Relaxed structures from a DFT study of the aqueous equilibrium [Mn(NH3)2(H2O)4]²⁺ ⇌ [Mn(NH3)2(OH)(H2O)3]⁺ + H⁺

They can include metastable forms and fragments. Learned potentials proposed many of the starting structures.

A dissolved species (14 H, 1 Mn, 2 N and 4 O atoms, charge +2, sextet), relaxed in B3LYP-D4 in a continuum of water:
21
pbc="F F F"
Mn 0.039 0.044 0.019
N -2.058 -0.135 -0.709
H -2.418 -1.09 -0.63
H -2.705 0.461 -0.186
H -2.156 0.128 -1.694
N 0.968 -1.208 -1.577
H 1.409 -2.054 -1.204
H 0.289 -1.523 -2.276
H 1.698 -0.706 -2.09
O 0.339 1.952 -1.137
O -0.256 -1.665 1.458
O -0.547 1.344 1.779
O 2.113 0.37 0.854
H 2.78 -0.323 0.725
H -1.187 0.957 2.399
H 0.547 -1.982 1.901
H 1.01 2.563 -0.792
H -0.899 2.222 1.563
H -0.686 -2.462 1.108
H -0.444 2.5 -1.305
H 2.165 0.606 1.794

A dissolved species (12 H, 1 Mn, 2 N and 3 O atoms, charge +2, sextet), relaxed in B3LYP-D4 in a continuum of water:
18
pbc="F F F"
Mn 0.008 0.001 -0.039
N -1.312 -1.716 0.157
H -2.157 -1.629 -0.415
H -0.86 -2.592 -0.122
H -1.63 -1.851 1.122
N 0.902 0.657 -1.91
H 1.512 1.47 -1.779
H 1.479 -0.069 -2.346
H 0.203 0.931 -2.606
O 0.53 1.208 1.685
O 1.785 -1.261 0.432
O -1.743 1.353 -0.322
H -2.468 1.284 0.321
H 2.646 -0.814 0.483
H 1.089 0.83 2.383
H 1.741 -1.824 1.222
H -1.563 2.303 -0.407
H -0.16 1.719 2.14

A dissolved species (14 H, 1 Mn, 2 N and 4 O atoms, charge +2, sextet), relaxed in B3LYP-D4 in a continuum of water:
21
pbc="F F F"
Mn 0.034 0.029 0.039
N 1.89 -0.298 -1.147
H 2.724 0.081 -0.689
H 2.076 -1.292 -1.306
H 1.846 0.138 -2.072
N -1.268 0.681 -1.649
H -2.265 0.59 -1.433
H -1.108 0.144 -2.505
H -1.116 1.664 -1.893
O 1.14 -0.782 1.84
O 0.705 2.11 0.589
O -0.758 -2.066 -0.22
O -1.611 0.498 1.519
H 0.586 -1.069 2.584
H 1.768 -1.508 1.695
H 1.379 2.52 0.023
H 0.005 2.777 0.675
H -1.589 -2.184 -0.707
H -0.852 -2.604 0.583
H -1.334 0.786 2.404
H -2.252 -0.215 1.672

A dissolved species (14 H, 1 Mn, 2 N and 4 O atoms, charge +2, sextet), relaxed in B3LYP-D4 in a continuum of water:
21
pbc="F F F"
Mn 0.023 -0.044 0.007
N -0.466 0.092 2.177
H -1.051 0.898 2.412
H 0.372 0.166 2.76
H -0.971 -0.736 2.503
N 0.413 -0.014 -2.187
H -0.029 -0.801 -2.669
H 1.412 -0.072 -2.399
H 0.07 0.834 -2.649
O -0.422 -2.257 0.019
O 2.138 -0.729 0.403
O 0.742 2.099 0.052
O -2.161 0.357 -0.414
H -2.412 0.686 -1.292
H 0.182 -2.822 -0.488
H 0.558 2.629 0.844
H 2.798 -0.025 0.509
H -2.657 0.905 0.215
H 0.504 2.669 -0.697
H 2.271 -1.32 1.163
H -1.314 -2.514 -0.268

A dissolved species (14 H, 1 Mn, 2 N and 4 O atoms, charge +2, sextet), relaxed in B3LYP-D4 in a continuum of water:
21
pbc="F F F"
Mn 0.012 0.029 0.043
N 1.858 -0.304 -1.162
H 2.699 0.065 -0.708
H 2.037 -1.297 -1.335
H 1.809 0.143 -2.082
N -1.28 0.696 -1.647
H -2.277 0.584 -1.447
H -1.098 0.177 -2.511
H -1.141 1.685 -1.872
O 1.15 -0.749 1.836
O 0.662 2.109 0.619
O -0.769 -2.069 -0.213
O -1.653 0.463 1.509
H 0.619 -1.049 2.591
H 1.801 -1.453 1.684
H 1.562 2.375 0.368
H 0.091 2.839 0.328
H -1.614 -2.188 -0.677
H -0.837 -2.614 0.588
H -1.389 0.835 2.366
H -2.243 -0.277 1.722

A dissolved species with 12 outer waters (38 H, 1 Mn, 2 N and 16 O atoms, charge +2, sextet), relaxed in B3LYP-D4 in a continuum of water:
57
pbc="F F F"
Mn 0.268 0.66 -0.464
N 1.532 0.477 -2.317
H 1.423 1.288 -2.93
H 2.529 0.411 -2.099
H 1.306 -0.348 -2.876
N -1.452 1.678 -1.505
H -2.327 1.563 -0.987
H -1.621 1.308 -2.444
H -1.312 2.685 -1.612
O 1.719 -0.739 0.643
O 1.279 2.582 -0.075
O -0.77 -1.327 -0.9
O -0.762 0.806 1.505
H 1.147 -1.392 1.108
H 2.219 -1.289 -0.018
H 2.081 2.609 0.503
H 0.731 3.344 0.228
H -1.759 -1.302 -0.931
H -0.571 -1.913 -0.133
H -1.295 1.638 1.584
H -1.397 0.078 1.701
O 1.781 4.605 3.004
H 2.429 3.984 2.592
H 2.289 5.404 3.213
O -3.456 -1.525 -0.641
H -4.132 -0.973 -1.062
H -3.607 -2.456 -0.959
O 3.364 2.776 1.68
H 3.458 1.864 2.066
H 4.242 3.022 1.35
O -0.18 -2.562 1.497
H -1.048 -2.257 1.852
H -0.125 -3.514 1.667
O -1.193 -5 -2.257
H -0.788 -5.587 -1.6
H -0.527 -4.289 -2.41
O -0.074 4.704 1.04
H 0.581 4.797 1.782
H -0.119 5.568 0.604
O -2.194 3.116 1.686
H -2.85 3.154 0.974
H -1.505 3.778 1.437
O 0.583 -2.895 -2.634
H 0.574 -2.584 -3.553
H 0.036 -2.244 -2.124
O -3.637 -4.098 -1.401
H -4.256 -4.296 -2.12
H -2.755 -4.413 -1.724
O 3.334 0.261 2.619
H 2.792 -0.156 1.903
H 4.173 -0.224 2.621
O 2.903 -2.359 -1.184
H 3.556 -1.919 -1.748
H 2.148 -2.571 -1.783
O -2.537 -1.277 1.929
H -3.021 -1.373 1.073
H -3.205 -1.276 2.63

A dissolved species (11 H, 1 Mn, 2 N and 3 O atoms, charge +1, sextet), relaxed in B3LYP-D4 in a continuum of water:
17
pbc="F F F"
Mn -0.088 0.301 0.32
N 1.966 -0.393 -0.09
H 2.232 -1.206 0.472
H 2.095 -0.665 -1.069
H 2.666 0.331 0.099
N -1.576 -0.465 -1.116
H -2.526 -0.445 -0.734
H -1.603 0.079 -1.983
H -1.397 -1.436 -1.388
O -0.531 -1.586 1.576
O 0.391 2.093 -1.048
O -0.526 1.565 1.8
H -0.3 -2.436 1.167
H 0.541 1.897 -1.987
H -0.958 1.177 2.573
H -0.107 -1.605 2.449
H -0.279 2.796 -1.042

A dissolved species (9 H, 1 Mn, 2 N and 2 O atoms, charge +1, sextet), relaxed in B3LYP-D4 in a continuum of water:
14
pbc="F F F"
Mn 0.477 -0.108 0.166
N -1.173 -0.461 1.543
H -2.085 -0.418 1.077
H -1.12 -1.382 1.988
H -1.204 0.225 2.303
N 0.166 1.824 -0.786
H 0.886 2.037 -1.483
H 0.174 2.6 -0.117
H -0.733 1.876 -1.275
O -0.035 -1.434 -1.499
O 2.239 -0.646 0.84
H 0.367 -2.318 -1.504
H 3.017 -0.221 0.452
H -0.974 -1.573 -1.705

A dissolved species (11 H, 1 Mn, 2 N and 3 O atoms, charge +1, sextet), relaxed in B3LYP-D4 in a continuum of water:
17
pbc="F F F"
Mn 0.149 -0.131 -0.384
N 1.763 1.164 0.494
H 1.451 1.717 1.297
H 2.558 0.607 0.82
H 2.139 1.83 -0.186
N -0.267 -1.185 1.519
H 0.549 -1.23 2.136
H -1.01 -0.729 2.058
H -0.573 -2.15 1.371
O 1.097 -1.065 -1.873
O -0.965 1.768 -0.753
O -1.845 -0.966 -1.208
H 2.043 -0.879 -1.953
H -1.914 1.69 -0.943
H -0.884 2.501 -0.121
H -2.546 -1.153 -0.562
H -1.744 -1.789 -1.712

A dissolved species (9 H, 1 Mn, 2 N and 2 O atoms, charge +1, sextet), relaxed in B3LYP-D4 in a continuum of water:
14
pbc="F F F"
Mn -0.493 0.133 -0.185
N -0.365 0.277 1.987
H 0.418 -0.261 2.368
H -1.209 -0.07 2.452
H -0.235 1.241 2.308
N 1.395 0.864 -0.983
H 1.57 1.845 -0.741
H 2.196 0.333 -0.629
H 1.439 0.807 -2.005
O -2.211 0.637 -0.98
O -0.291 -2.036 -0.383
H -2.194 1.12 -1.818
H -0.592 -2.455 -1.206
H 0.573 -2.436 -0.187

A dissolved species with 12 outer waters (35 H, 1 Mn, 2 N and 15 O atoms, charge +1, sextet), relaxed in B3LYP-D4 in a continuum of water:
53
pbc="F F F"
Mn -0.955 0.54 -0.442
N 1.098 0.043 0.21
H 1.138 -0.568 1.027
H 1.615 -0.433 -0.533
H 1.633 0.881 0.446
N -1.716 -0.14 -2.399
H -2.578 -0.686 -2.341
H -1.894 0.624 -3.056
H -1.008 -0.746 -2.83
O -1.659 -1.409 0.412
O 0.099 2.227 -1.551
O -2.078 1.755 0.751
H -1.02 -2.092 0.083
H 0.698 1.783 -2.207
H -2.725 1.282 1.294
H -1.559 -1.412 1.398
H -0.522 2.807 -2.066
O 0.866 -1.782 -2.845
H 1.304 -2.423 -3.424
H 0.712 -2.259 -1.988
O 1.57 3.562 0.337
H 2.451 3.159 0.346
H 1.084 3.1 -0.39
O -3.288 3.686 -0.529
H -2.83 2.954 0.002
H -3.221 4.482 0.018
O 2.747 -0.985 2.982
H 3.353 -0.433 2.466
H 1.993 -0.388 3.216
O -1.363 -1.33 3.115
H -0.658 -0.673 3.343
H -1.043 -2.174 3.466
O 1.96 -3.221 1.603
H 2.248 -2.399 2.073
H 2.776 -3.713 1.428
O -1.77 3.75 -2.764
H -1.495 4.659 -2.955
H -2.36 3.815 -1.964
O 1.692 0.799 -3.197
H 2.629 0.873 -2.961
H 1.454 -0.146 -3.025
O -0.169 2.706 2.351
H 0.508 3.022 1.71
H -0.919 2.375 1.774
O 0.574 0.528 3.674
H 0.336 1.369 3.178
H 0.593 0.775 4.611
O 0.263 -3.074 -0.53
H -0.01 -4.004 -0.71
H 0.917 -3.117 0.211
O -0.574 -5.639 -1.117
H -1.046 -6.061 -0.381
H 0.152 -6.25 -1.321

A dissolved species with 12 outer waters (33 H, 1 Mn, 2 N and 14 O atoms, charge +1, sextet), relaxed in B3LYP-D4 in a continuum of water:
50
pbc="F F F"
Mn -0.184 1.104 0.777
N 0.1 1.278 2.908
H 0.797 0.598 3.236
H -0.788 1.067 3.386
H 0.405 2.201 3.226
N 1.667 1.265 -0.308
H 1.75 2.182 -0.763
H 2.477 1.138 0.314
H 1.747 0.567 -1.055
O -1.748 2.09 -0.041
O -0.869 -0.898 0.604
H -1.67 3.053 -0.095
H -0.876 -1.18 -0.35
H -0.376 -1.594 1.11
O 2.147 -0.967 3.268
H 1.637 -1.671 2.798
H 2.569 -1.409 4.019
O 0.553 -2.765 1.945
H 0.026 -3.311 2.548
H 0.846 -3.375 1.213
O 1.205 -4.354 -0.129
H 1.959 -4.02 -0.638
H 0.424 -4.273 -0.736
O 0.13 1.878 -3.639
H -0.76 1.624 -3.276
H -0.021 2.123 -4.564
O -3.816 1.292 1.411
H -4.446 2.022 1.496
H -3.065 1.651 0.847
O 3.777 0.68 1.783
H 4.545 0.176 1.477
H 3.241 0.035 2.304
O 1.478 -0.416 -2.968
H 1.895 -0.867 -3.717
H 1.086 0.412 -3.339
O -0.92 -1.373 -2.04
H -1.488 -0.592 -2.247
H -0.028 -1.126 -2.386
O -2.132 1.06 -2.4
H -2.045 1.497 -1.486
H -3.021 1.264 -2.725
O -2.688 0.514 3.792
H -3.133 0.824 2.964
H -3.101 1.025 4.504
O -1.048 -4.069 -1.649
H -1.091 -3.109 -1.878
H -1.046 -4.534 -2.499
O 1.188 3.818 -1.956
H 0.821 3.181 -2.613
H 1.891 4.286 -2.43

A dissolved species with 12 outer waters (37 H, 1 Mn, 2 N and 16 O atoms, charge +1, sextet), relaxed in B3LYP-D4 in a continuum of water:
56
pbc="F F F"
Mn 0.007 0.814 0.243
N 1.638 2.326 0.669
H 2.169 2.122 1.518
H 2.321 2.366 -0.095
H 1.261 3.27 0.777
N 1.358 -0.669 -0.784
H 1.25 -0.681 -1.8
H 2.349 -0.498 -0.595
H 1.16 -1.615 -0.453
O -1.668 -0.714 -0.384
O -0.389 2.02 -1.61
O -1.552 1.798 1.322
O 0.572 -0.4 2.134
H -2.51 -0.21 -0.291
H -1.792 -1.539 0.147
H -1.246 1.871 -2.075
H 0.325 1.91 -2.292
H -1.39 2.742 1.462
H -0.138 -0.23 2.798
H 0.587 -1.377 1.965
O 1.635 1.645 -3.373
H 2.419 1.597 -2.779
H 1.455 0.724 -3.671
O -1.662 0.404 3.473
H -1.669 0.952 4.27
H -1.677 1.044 2.669
O -3.61 1.195 -0.104
H -2.874 1.536 0.516
H -4.422 1.132 0.42
O -3.232 -1.787 3.268
H -2.717 -0.944 3.372
H -4.144 -1.509 3.097
O 3.172 0.244 2.626
H 3.511 -0.278 3.369
H 2.22 -0.009 2.537
O -1.647 -1.073 -3.068
H -2.167 -1.856 -3.304
H -1.62 -1.057 -2.076
O 3.753 1.769 -1.602
H 4.569 2.163 -1.942
H 4.04 1.058 -0.978
O -2.853 1.481 -2.762
H -3.267 1.387 -1.875
H -2.582 0.571 -3.005
O 0.621 -3.023 1.471
H -0.354 -3.145 1.369
H 0.887 -3.641 2.168
O 4.466 -0.107 0.251
H 4.003 -0.039 1.124
H 4.544 -1.055 0.067
O 0.831 -0.867 -4.223
H -0.052 -1.011 -3.801
H 1.357 -1.647 -3.992
O -2.069 -2.94 1.134
H -2.554 -2.575 1.925
H -2.624 -3.646 0.771

A dissolved species (14 H, 1 Mn, 2 N and 4 O atoms, charge +2, sextet), relaxed in B3LYP-D4 in a continuum of water:
21
pbc="F F F"
Mn -0.058 -0.044 -0.061
N 1.845 1.108 0.09
H 2.55 0.787 -0.579
H 1.713 2.108 -0.088
H 2.275 1.037 1.017
N -0.149 -0.728 2.057
H -0.69 -0.093 2.651
H -0.588 -1.648 2.146
H 0.776 -0.807 2.489
O -1.996 -1.098 -0.582
O -0.106 0.474 -2.259
O -1.388 1.724 0.371
O 0.936 -1.972 -0.671
H -2.778 -0.83 -0.074
H -1.977 -2.067 -0.531
H 0.293 1.311 -2.545
H -0.976 0.443 -2.687
H -1.475 2.372 -0.346
H -1.173 2.246 1.161
H 1.559 -2.365 -0.039
H 1.407 -1.959 -1.52

A dissolved species (12 H, 1 Mn, 2 N and 3 O atoms, charge +2, sextet), relaxed in B3LYP-D4 in a continuum of water:
18
pbc="F F F"
Mn -0.001 -0.042 -0.008
N 0.424 -2.167 -0.182
H 0.299 -2.516 -1.137
H -0.178 -2.74 0.418
H 1.388 -2.391 0.083
N -1.941 0.858 -0.4
H -2.667 0.519 0.238
H -2.277 0.671 -1.35
H -1.922 1.878 -0.298
O 0.626 0.329 -2.115
O -0.497 -0.26 2.155
O 1.679 1.185 0.601
H -0.815 0.527 2.627
H 1.672 1.6 1.48
H 1.548 0.135 -2.351
H 2.035 1.851 -0.01
H 0.181 -0.648 2.732
H 0.446 1.21 -2.483

A dissolved species (14 H, 1 Mn, 2 N and 4 O atoms, charge +2, sextet), relaxed in B3LYP-D4 in a continuum of water:
21
pbc="F F F"
Mn -0.021 0.013 -0.03
N 0.453 0.202 2.142
H 1.435 0.438 2.31
H 0.274 -0.668 2.651
H -0.101 0.927 2.608
N 1.91 -0.963 -0.563
H 2.698 -0.314 -0.492
H 1.925 -1.33 -1.519
H 2.132 -1.752 0.051
O -0.627 0.155 -2.21
O -1.021 -1.991 0.197
O -2.133 0.772 0.277
O 0.731 2.102 -0.396
H 0.04 -0.101 -2.866
H -1.428 -0.334 -2.459
H -0.604 -2.751 -0.239
H -1.957 -2.031 -0.06
H -2.529 0.586 1.144
H -2.255 1.725 0.141
H 0.249 2.624 -1.058
H 0.83 2.689 0.371

A dissolved species (14 H, 1 Mn, 2 N and 4 O atoms, charge +2, sextet), relaxed in B3LYP-D4 in a continuum of water:
21
pbc="F F F"
Mn -0.018 0.014 -0.045
N -1.223 1.588 0.97
H -0.885 2.531 0.761
H -1.221 1.502 1.991
H -2.205 1.563 0.682
N 1.257 -1.61 -0.882
H 1.798 -2.107 -0.169
H 1.935 -1.252 -1.56
H 0.708 -2.321 -1.372
O -0.912 -1.472 1.405
O -1.71 -0.427 -1.474
O 1.766 0.651 1.188
O 0.65 1.428 -1.678
H -0.466 -2.327 1.519
H -1.112 -1.165 2.304
H -1.458 -0.629 -2.39
H -2.309 -1.144 -1.211
H 1.611 1.181 1.986
H 2.405 -0.03 1.454
H -0.023 2.04 -2.018
H 1.413 1.987 -1.46

A dissolved species with 12 outer waters (38 H, 1 Mn, 2 N and 16 O atoms, charge +2, sextet), relaxed in B3LYP-D4 in a continuum of water:
57
pbc="F F F"
Mn -0.052 -0.881 -0.242
N 1.857 0.115 0.345
H 2.601 -0.108 -0.321
H 1.785 1.134 0.363
H 2.194 -0.175 1.269
N -0.755 -1.521 1.785
H -0.57 -0.813 2.504
H -1.763 -1.692 1.792
H -0.31 -2.384 2.102
O -1.93 -1.8 -1.2
O 0.616 -0.386 -2.378
O -1.33 0.953 -0.057
O 0.988 -2.888 -0.407
H -2.697 -1.497 -0.657
H -1.874 -2.785 -1.119
H 0.898 0.56 -2.433
H -0.15 -0.454 -2.992
H -1.49 1.431 -0.906
H -0.954 1.618 0.581
H 1.486 -3.07 0.435
H 1.647 -2.85 -1.142
O 2.367 -0.835 3.209
H 3.059 -0.647 3.86
H 1.609 -0.239 3.432
O -1.787 4.734 2.471
H -2.172 5.229 1.73
H -1.32 5.405 2.993
O 2.134 -3.286 1.996
H 3.009 -3.702 2.017
H 2.243 -2.423 2.465
O 1.74 3.547 -0.064
H 1.529 3.129 -0.934
H 2.671 3.337 0.103
O -0.175 2.653 1.661
H -0.722 3.428 1.932
H 0.564 3.009 1.107
O -1.262 -4.398 -0.802
H -0.361 -4.015 -0.678
H -1.193 -4.979 -1.574
O 0.205 0.771 3.586
H 0.113 1.504 2.926
H 0.044 1.172 4.452
O 1.008 2.332 -2.433
H 1.399 2.719 -3.23
H 0.03 2.412 -2.549
O -1.704 2.054 -2.537
H -2.422 2.67 -2.746
H -1.89 1.221 -3.035
O -3.72 -0.37 0.306
H -2.93 0.22 0.336
H -3.86 -0.653 1.221
O -1.857 -0.478 -3.558
H -2.229 -0.892 -4.351
H -2.062 -1.073 -2.795
O 2.469 -2.398 -2.645
H 3.372 -2.071 -2.514
H 1.902 -1.592 -2.681

A dissolved species (11 H, 1 Mn, 2 N and 3 O atoms, charge +1, sextet), relaxed in B3LYP-D4 in a continuum of water:
17
pbc="F F F"
Mn 0.272 0.243 0.265
N -1.255 1.445 -0.774
H -0.895 1.911 -1.611
H -1.639 2.183 -0.176
H -2.053 0.881 -1.078
N 0.311 -1.863 -0.398
H 0.586 -2.499 0.355
H 0.963 -2.03 -1.17
H -0.607 -2.182 -0.72
O 1.525 0.945 1.649
O 1.779 0.842 -1.367
O -1.387 -0.291 1.787
H 2.706 0.701 -1.116
H 1.223 0.892 2.566
H -2.132 -0.811 1.446
H -1.083 -0.775 2.571
H 1.683 0.409 -2.23

A dissolved species (9 H, 1 Mn, 2 N and 2 O atoms, charge +1, sextet), relaxed in B3LYP-D4 in a continuum of water:
14
pbc="F F F"
Mn 0.337 0.024 -0.398
N -1.678 0.846 -0.395
H -2.221 0.554 -1.213
H -2.215 0.554 0.428
H -1.686 1.87 -0.395
N 1.337 0.653 1.433
H 2.31 0.335 1.472
H 0.88 0.287 2.274
H 1.363 1.672 1.54
O 1.463 0.094 -2.002
O -0.035 -2.076 0.088
H -0.78 -2.289 0.674
H 1.022 0.183 -2.858
H -0.094 -2.706 -0.649

A dissolved species (11 H, 1 Mn, 2 N and 3 O atoms, charge +1, sextet), relaxed in B3LYP-D4 in a continuum of water:
17
pbc="F F F"
Mn 0.36 0.182 -0.217
N -0.466 -1.865 -0.218
H 0.12 -2.529 0.297
H -1.393 -1.905 0.217
H -0.576 -2.246 -1.162
N -0.857 1.672 0.863
H -1.748 1.284 1.186
H -0.384 2.037 1.694
H -1.091 2.482 0.282
O 1.423 -0.232 1.789
O 2.036 0.586 -1.219
O -0.897 0.694 -2.079
H 2.189 -0.823 1.717
H 0.877 -0.615 2.494
H 2.862 0.506 -0.722
H -0.605 0.261 -2.897
H -1.848 0.51 -2.024

A dissolved species (11 H, 1 Mn, 2 N and 3 O atoms, charge +1, sextet), relaxed in B3LYP-D4 in a continuum of water:
17
pbc="F F F"
Mn -0.16 0.233 -0.303
N 1.663 0.451 0.923
H 1.485 0.3 1.92
H 2.076 1.385 0.844
H 2.396 -0.213 0.657
N -1.482 -1.386 0.396
H -2.115 -1.711 -0.341
H -2.074 -1.105 1.182
H -0.959 -2.21 0.707
O -0.595 1.406 -1.856
O 0.871 -1.367 -1.617
O -1.213 1.707 1.128
H -0.457 1.018 -2.732
H 1.506 -1.01 -2.259
H 1.356 -2.063 -1.145
H -1.627 2.456 0.67
H -0.671 2.109 1.825

A dissolved species with 12 outer waters (35 H, 1 Mn, 2 N and 15 O atoms, charge +1, sextet), relaxed in B3LYP-D4 in a continuum of water:
53
pbc="F F F"
Mn -1.16 -0.983 0.335
N -1.206 -3.165 0.012
H -0.434 -3.63 0.497
H -2.066 -3.598 0.359
H -1.128 -3.421 -0.976
N -2.703 0.261 1.288
H -3.632 0.122 0.884
H -2.791 0.086 2.291
H -2.478 1.259 1.174
O -0.459 -1.397 2.462
O 0.627 -0.231 -0.295
O -2.262 -0.675 -1.602
H 0.318 -2.013 2.491
H -0.156 -0.53 2.838
H 0.919 0.576 0.173
H -1.784 -1.116 -2.347
H -2.255 0.288 -1.82
O 4.085 0.558 0.986
H 3.682 -0.294 0.685
H 4.689 0.817 0.275
O 1.184 -0.067 -2.781
H 2.124 -0.274 -2.891
H 0.991 -0.128 -1.769
O 1.722 2.009 1.139
H 2.616 1.602 1.059
H 1.656 2.703 0.44
O 1.426 3.877 -0.868
H 2.267 4.275 -1.139
H 1.096 3.405 -1.67
O -0.717 -1.864 -3.52
H 0.042 -1.245 -3.368
H -0.986 -1.72 -4.44
O 1.685 -3.067 2.39
H 1.421 -3.963 2.131
H 2.107 -2.675 1.583
O -2.796 -2.507 3.427
H -1.935 -2.12 3.145
H -2.577 -3.076 4.179
O 0.392 2.48 -3.015
H 0.762 1.555 -3.029
H 0.518 2.837 -3.907
O 2.679 -1.705 0.268
H 1.848 -1.17 0.009
H 2.95 -2.184 -0.529
O 0.231 1.1 3.239
H 0.792 1.188 4.024
H 0.762 1.482 2.498
O -1.747 3.027 0.532
H -1.905 2.757 -0.402
H -2.287 3.821 0.656
O -2.102 2.04 -2.036
H -2.786 2.454 -2.584
H -1.239 2.24 -2.484

A dissolved species with 12 outer waters (37 H, 1 Mn, 2 N and 16 O atoms, charge +1, sextet), relaxed in B3LYP-D4 in a continuum of water:
56
pbc="F F F"
Mn -0.69 0.725 -0.002
N -2.062 -0.846 0.896
H -1.575 -1.453 1.558
H -2.869 -0.463 1.392
H -2.426 -1.452 0.156
N -2.094 2.387 0.604
H -2.436 2.19 1.552
H -1.649 3.307 0.632
H -2.914 2.474 0.001
O 0.378 1.209 1.993
O 0.795 1.78 -1.076
O -1.856 0.392 -1.94
H 1.321 0.901 2.014
H -0.042 0.722 2.739
H 0.814 2.735 -0.877
H -1.242 0.589 -2.683
H -2.154 -0.543 -2.056
O 0.694 -1.151 -0.215
H 0.456 -1.794 -0.934
H 1.584 -0.8 -0.451
O -2.558 -2.252 -1.989
H -1.634 -2.58 -2.137
H -3.076 -2.589 -2.735
O 2.893 0.119 2.089
H 2.49 -0.759 2.234
H 3.058 0.166 1.118
O 0.699 4.589 -0.316
H 1.543 5.056 -0.402
H 0.6 4.416 0.653
O 1.136 -1.321 -4.253
H 0.891 -0.393 -4.001
H 2.105 -1.338 -4.248
O 0.302 3.918 2.324
H 1.021 4.179 2.92
H 0.354 2.931 2.271
O -2.88 1.161 3.368
H -2.14 0.558 3.587
H -3.074 1.625 4.196
O 0.29 1.134 -3.5
H 0.304 1.893 -4.1
H 0.551 1.481 -2.566
O 0.998 -2.061 2.327
H 1.08 -3.025 2.366
H 0.831 -1.838 1.374
O -0.643 -0.532 3.895
H -0.237 -0.451 4.771
H -0.097 -1.198 3.406
O 2.907 0.405 -0.638
H 3.517 0.41 -1.389
H 2.14 1.053 -0.856
O 0.067 -2.815 -2.241
H 0.461 -3.718 -2.218
H 0.478 -2.34 -3.008
O 1.176 -5.345 -2.171
H 0.536 -6.031 -1.923
H 1.881 -5.42 -1.508
